Relaxed structures from a DFT study of CH3C(O)2CHC(CH3)O adsorbed on Rh(211)

They can include metastable forms and reference structures, such as a clean host or a free molecule. Learned potentials proposed many of the starting structures, and made any amorphous part.

A slab (C5H7O3Rh72), relaxed in rev-vdW-DF2 with the first 36 atoms held:
87
Lattice="10.4379 0 0 -2.0876 10.227 0 0 0 25" pbc="T T F"
Rh 9.394 0.852 6
Rh 7.307 2.557 6
Rh 5.219 4.261 6
Rh 3.131 5.966 6
Rh 1.044 7.67 6
Rh -1.044 9.375 6
Rh 3.479 0 6.778
Rh 1.392 1.704 6.778
Rh -0.696 3.409 6.778
Rh 7.654 5.114 6.778
Rh 5.567 6.818 6.778
Rh 3.479 8.523 6.778
Rh 5.915 0.852 7.556
Rh 3.827 2.557 7.556
Rh 1.74 4.261 7.556
Rh -0.348 5.966 7.556
Rh 8.002 7.67 7.556
Rh 5.915 9.375 7.556
Rh 0 0 8.334
Rh 8.35 1.704 8.334
Rh 6.263 3.409 8.334
Rh 4.175 5.114 8.334
Rh 2.088 6.818 8.334
Rh 0 8.523 8.334
Rh 2.436 0.852 9.112
Rh 0.348 2.557 9.112
Rh 8.698 4.261 9.112
Rh 6.611 5.966 9.112
Rh 4.523 7.67 9.112
Rh 2.436 9.375 9.112
Rh 6.959 0 9.89
Rh 4.871 1.704 9.89
Rh 2.783 3.409 9.89
Rh 0.696 5.114 9.89
Rh -1.392 6.818 9.89
Rh 6.959 8.523 9.89
Rh 9.39 0.848 10.645
Rh 7.299 2.541 10.646
Rh 5.201 4.248 10.669
Rh 3.116 5.941 10.678
Rh 1.04 7.642 10.681
Rh -1.058 9.36 10.651
Rh 1.374 1.68 11.399
Rh 9.725 3.39 11.395
Rh 7.634 5.097 11.397
Rh 5.542 6.798 11.412
Rh 3.462 8.495 11.41
Rh 1.376 10.2 11.392
Rh 5.94 0.839 12.196
Rh 3.835 2.54 12.17
Rh 1.728 4.252 12.17
Rh -0.362 5.968 12.179
Rh 7.98 7.695 12.211
Rh 5.923 9.388 12.159
Rh -0.001 0.004 13.023
Rh 8.351 1.715 13.018
Rh 6.266 3.399 13.012
Rh -0.01 8.515 13.021
Rh 4.219 5.121 13.076
Rh 2.111 6.853 13.109
Rh 2.426 0.843 13.694
Rh 0.331 2.554 13.699
Rh 8.72 4.253 13.7
Rh 6.663 5.934 13.687
Rh 4.535 7.681 13.727
Rh 2.392 9.411 13.673
Rh 6.951 0.003 14.431
Rh 4.838 1.662 14.406
Rh 2.687 3.274 14.435
Rh 9.014 6.784 14.42
Rh 0.628 5.05 14.456
Rh 6.934 8.491 14.463
O 3.825 4.819 15.14
O 2.08 6.411 15.203
C 4.415 6.972 15.729
C 3.272 5.948 15.822
H 5.384 6.48 15.917
C 4.386 8.338 16.158
O 5.512 9.051 16.151
H 2.26 8.549 16.482
C 3.21 8.925 16.889
H 3.225 10.022 16.86
H 2.221 4.68 17.205
C 2.94 5.513 17.247
H 3.851 5.175 17.759
H 2.487 6.34 17.808
H 3.279 8.607 17.946

A slab (C5H7O3Rh72), relaxed in rev-vdW-DF2 with the first 36 atoms held:
87
Lattice="10.4379 0 0 -2.0876 10.227 0 0 0 25" pbc="T T F"
Rh 9.394 0.852 6
Rh 7.307 2.557 6
Rh 5.219 4.261 6
Rh 3.131 5.966 6
Rh 1.044 7.67 6
Rh -1.044 9.375 6
Rh 3.479 0 6.778
Rh 1.392 1.704 6.778
Rh -0.696 3.409 6.778
Rh 7.654 5.114 6.778
Rh 5.567 6.818 6.778
Rh 3.479 8.523 6.778
Rh 5.915 0.852 7.556
Rh 3.827 2.557 7.556
Rh 1.74 4.261 7.556
Rh -0.348 5.966 7.556
Rh 8.002 7.67 7.556
Rh 5.915 9.375 7.556
Rh 0 0 8.334
Rh 8.35 1.704 8.334
Rh 6.263 3.409 8.334
Rh 4.175 5.114 8.334
Rh 2.088 6.818 8.334
Rh 0 8.523 8.334
Rh 2.436 0.852 9.112
Rh 0.348 2.557 9.112
Rh 8.698 4.261 9.112
Rh 6.611 5.966 9.112
Rh 4.523 7.67 9.112
Rh 2.436 9.375 9.112
Rh 6.959 0 9.89
Rh 4.871 1.704 9.89
Rh 2.783 3.409 9.89
Rh 0.696 5.114 9.89
Rh -1.392 6.818 9.89
Rh 6.959 8.523 9.89
Rh 1.04 7.666 10.645
Rh -1.051 9.359 10.646
Rh 9.376 0.839 10.669
Rh 7.291 2.533 10.677
Rh 5.215 4.234 10.681
Rh 3.117 5.951 10.651
Rh 1.371 1.688 11.397
Rh 9.717 3.389 11.412
Rh 7.637 5.086 11.409
Rh 5.551 6.791 11.391
Rh 3.462 8.498 11.398
Rh 1.374 10.209 11.395
Rh 5.903 0.843 12.17
Rh 3.814 2.56 12.179
Rh 1.717 4.286 12.211
Rh -0.339 5.979 12.159
Rh 8.028 7.657 12.196
Rh 5.922 9.358 12.17
Rh 4.165 5.106 13.021
Rh 2.087 6.822 13.023
Rh 0.001 8.533 13.019
Rh -2.083 10.217 13.012
Rh 8.394 1.712 13.077
Rh 6.287 3.444 13.109
Rh 2.457 0.844 13.7
Rh 0.401 2.525 13.687
Rh 8.712 4.27 13.723
Rh 6.567 6.002 13.673
Rh 4.514 7.662 13.695
Rh 2.42 9.372 13.699
Rh 2.751 3.375 14.42
Rh 9.036 6.819 14.432
Rh 6.926 8.48 14.406
Rh 4.775 10.094 14.435
Rh 4.803 1.642 14.456
Rh 0.671 5.082 14.463
O 8 1.413 15.14
O 6.255 3.005 15.204
C 8.588 3.569 15.726
C 7.447 2.543 15.821
H 9.558 3.077 15.914
C 8.562 4.932 16.166
O -0.751 5.643 16.157
H 6.436 5.146 16.499
C 7.389 5.517 16.904
H 7.408 6.613 16.882
H 6.401 1.274 17.208
C 7.118 2.108 17.247
H 8.032 1.771 17.757
H 6.667 2.935 17.81
H 7.463 5.191 17.959

A slab (C5H7O3Rh72), relaxed in rev-vdW-DF2 with the first 36 atoms held:
87
Lattice="10.4379 0 0 -2.0876 10.227 0 0 0 25" pbc="T T F"
Rh 9.394 0.852 6
Rh 7.307 2.557 6
Rh 5.219 4.261 6
Rh 3.131 5.966 6
Rh 1.044 7.67 6
Rh -1.044 9.375 6
Rh 3.479 0 6.778
Rh 1.392 1.704 6.778
Rh -0.696 3.409 6.778
Rh 7.654 5.114 6.778
Rh 5.567 6.818 6.778
Rh 3.479 8.523 6.778
Rh 5.915 0.852 7.556
Rh 3.827 2.557 7.556
Rh 1.74 4.261 7.556
Rh -0.348 5.966 7.556
Rh 8.002 7.67 7.556
Rh 5.915 9.375 7.556
Rh 0 0 8.334
Rh 8.35 1.704 8.334
Rh 6.263 3.409 8.334
Rh 4.175 5.114 8.334
Rh 2.088 6.818 8.334
Rh 0 8.523 8.334
Rh 2.436 0.852 9.112
Rh 0.348 2.557 9.112
Rh 8.698 4.261 9.112
Rh 6.611 5.966 9.112
Rh 4.523 7.67 9.112
Rh 2.436 9.375 9.112
Rh 6.959 0 9.89
Rh 4.871 1.704 9.89
Rh 2.783 3.409 9.89
Rh 0.696 5.114 9.89
Rh -1.392 6.818 9.89
Rh 6.959 8.523 9.89
Rh 3.12 5.958 10.647
Rh 1.04 7.665 10.645
Rh -1.053 9.364 10.642
Rh 9.374 0.846 10.67
Rh 7.292 2.536 10.678
Rh 5.218 4.236 10.677
Rh 1.357 1.689 11.428
Rh 9.724 3.384 11.427
Rh 7.641 5.08 11.419
Rh 5.547 6.789 11.395
Rh 3.464 8.503 11.39
Rh 1.368 10.207 11.393
Rh 5.903 0.84 12.165
Rh 3.813 2.556 12.168
Rh 1.728 4.261 12.18
Rh -0.333 5.967 12.176
Rh 8.006 7.668 12.159
Rh 5.911 9.36 12.165
Rh 4.168 5.105 13.013
Rh 2.096 6.818 13.023
Rh 0.001 8.526 13.018
Rh 8.341 10.205 13.001
Rh 8.378 1.723 13.058
Rh 6.277 3.448 13.103
Rh 2.445 0.839 13.692
Rh 6.593 6.001 13.691
Rh 4.511 7.656 13.691
Rh 2.419 9.359 13.694
Rh 0.373 2.54 13.76
Rh 8.707 4.319 13.767
Rh 4.787 1.608 14.439
Rh 2.78 3.378 14.405
Rh 0.718 5.148 14.436
Rh 9.009 6.86 14.398
Rh 6.928 8.48 14.407
Rh 4.777 10.089 14.431
O 7.98 1.454 15.098
O 6.175 2.97 15.171
O -0.014 2.501 15.838
C 7.39 2.534 15.787
C 8.339 3.737 15.779
C -0.682 3.585 16.074
H 7.872 4.589 16.291
H 0.959 5.095 16.388
C 0.023 4.654 16.882
H 6.355 1.238 17.164
C 7.067 2.077 17.209
H -0.633 5.48 17.181
H 7.988 1.74 17.706
H 6.614 2.9 17.777
H 0.462 4.171 17.771

A slab (C5H7O3Rh72), relaxed in rev-vdW-DF2 with the first 36 atoms held:
87
Lattice="10.4379 0 0 -2.0876 10.227 0 0 0 25" pbc="T T F"
Rh 9.394 0.852 6
Rh 7.307 2.557 6
Rh 5.219 4.261 6
Rh 3.131 5.966 6
Rh 1.044 7.67 6
Rh -1.044 9.375 6
Rh 3.479 0 6.778
Rh 1.392 1.704 6.778
Rh -0.696 3.409 6.778
Rh 7.654 5.114 6.778
Rh 5.567 6.818 6.778
Rh 3.479 8.523 6.778
Rh 5.915 0.852 7.556
Rh 3.827 2.557 7.556
Rh 1.74 4.261 7.556
Rh -0.348 5.966 7.556
Rh 8.002 7.67 7.556
Rh 5.915 9.375 7.556
Rh 0 0 8.334
Rh 8.35 1.704 8.334
Rh 6.263 3.409 8.334
Rh 4.175 5.114 8.334
Rh 2.088 6.818 8.334
Rh 0 8.523 8.334
Rh 2.436 0.852 9.112
Rh 0.348 2.557 9.112
Rh 8.698 4.261 9.112
Rh 6.611 5.966 9.112
Rh 4.523 7.67 9.112
Rh 2.436 9.375 9.112
Rh 6.959 0 9.89
Rh 4.871 1.704 9.89
Rh 2.783 3.409 9.89
Rh 0.696 5.114 9.89
Rh -1.392 6.818 9.89
Rh 6.959 8.523 9.89
Rh 9.378 0.839 10.645
Rh 7.301 2.553 10.645
Rh 5.209 4.247 10.642
Rh 3.105 5.955 10.681
Rh 1.026 7.654 10.676
Rh -1.048 9.35 10.681
Rh 1.37 1.686 11.392
Rh 9.718 3.386 11.394
Rh 7.633 5.094 11.399
Rh 5.55 6.794 11.394
Rh 3.458 8.501 11.409
Rh 1.378 10.214 11.377
Rh 5.903 0.835 12.181
Rh 3.818 2.562 12.169
Rh 1.718 4.261 12.203
Rh -0.36 5.95 12.179
Rh 8.018 7.654 12.196
Rh 5.923 9.367 12.173
Rh 8.344 1.697 13.023
Rh 6.255 3.406 13.021
Rh 4.178 5.109 13.02
Rh 8.337 10.224 13.02
Rh 2.122 6.825 13.056
Rh -0.013 8.55 13.124
Rh 2.408 0.895 13.676
Rh 0.337 2.543 13.686
Rh 8.667 4.226 13.68
Rh 6.576 5.943 13.695
Rh 4.556 7.667 13.703
Rh 2.458 9.42 13.729
Rh 4.853 1.708 14.409
Rh 2.774 3.358 14.412
Rh 6.93 8.481 14.417
Rh 4.858 10.197 14.414
Rh 0.624 4.986 14.509
Rh 8.965 6.753 14.454
O 0.95 8.797 15.018
O 1.751 6.61 15.138
C 1.054 7.634 15.835
C -0.39 7.268 16.205
O -0.091 4.889 16.447
C -0.77 5.969 16.691
H -0.9 8.112 16.684
H 2.89 8.293 16.744
C 1.885 7.984 17.069
H 7.901 4.944 17.353
C 8.509 5.812 17.639
H 1.414 8.805 17.627
H 7.88 6.71 17.67
H 1.972 7.097 17.713
H 8.91 5.622 18.649
